Relaxed point defects in InAlSe2 (I4/mcm)

Each is one defect in a periodic cell, named by the atoms that it adds and removes. Nearby atoms may have rearranged, and its site needn't be the most stable one. Unless it was free, the lattice is the bulk crystal's, which may come from another functional.

One In vacancy (Al12In11Se24), relaxed in r2SCAN:
47
Lattice="4.0865 4.0865 9.3648 0 0 18.7297 8.173 -8.173 0" pbc="T T T"
In 4.087 -4.087 1.561
Se 2.74 -1.31 3.144
In 0 0 4.08
In 4.087 -4.087 4.68
Al 8.167 -4.113 4.679
Al 4.067 -0.007 4.679
Se 5.382 -1.295 6.243
Se 2.787 1.3 6.243
Se 6.869 -5.377 6.275
In 0 0 7.367
In 4.087 -4.087 7.812
Al 8.199 -4.08 7.807
Al 4.094 0.019 7.807
Se 5.396 1.346 9.343
Se 9.528 -5.357 9.354
Se 6.91 -2.779 9.375
Se 2.813 -1.264 9.386
In 4.087 -4.087 10.926
Al 8.239 -4.072 10.926
In 0 0 10.926
Al 4.101 0.066 10.925
Se 6.909 -5.36 12.465
Se 9.519 -2.777 12.508
Se 5.394 -1.263 12.476
Se 2.816 1.355 12.497
In 4.087 -4.087 14.039
Al 8.192 -4.079 14.044
Al 4.093 0.026 14.044
In 0 0 14.485
Se 9.473 -5.386 15.608
Se 6.878 -2.792 15.608
Se 2.796 -1.304 15.576
Se 5.391 1.29 15.64
In 4.087 -4.087 17.172
Al 8.166 -4.106 17.172
Al 4.06 -0.006 17.172
In 0 0 17.771
Se 6.863 -5.433 18.708
Se 5.349 -1.308 18.74
Se 2.732 1.271 18.719
Se 9.446 -2.822 18.751
Al 8.159 -4.153 20.29
Al 4.02 -0.014 20.291
Se 6.865 -2.824 21.841
Se 5.351 1.273 21.83
Se 9.444 -5.441 21.862
Se 9.463 -2.782 24.941
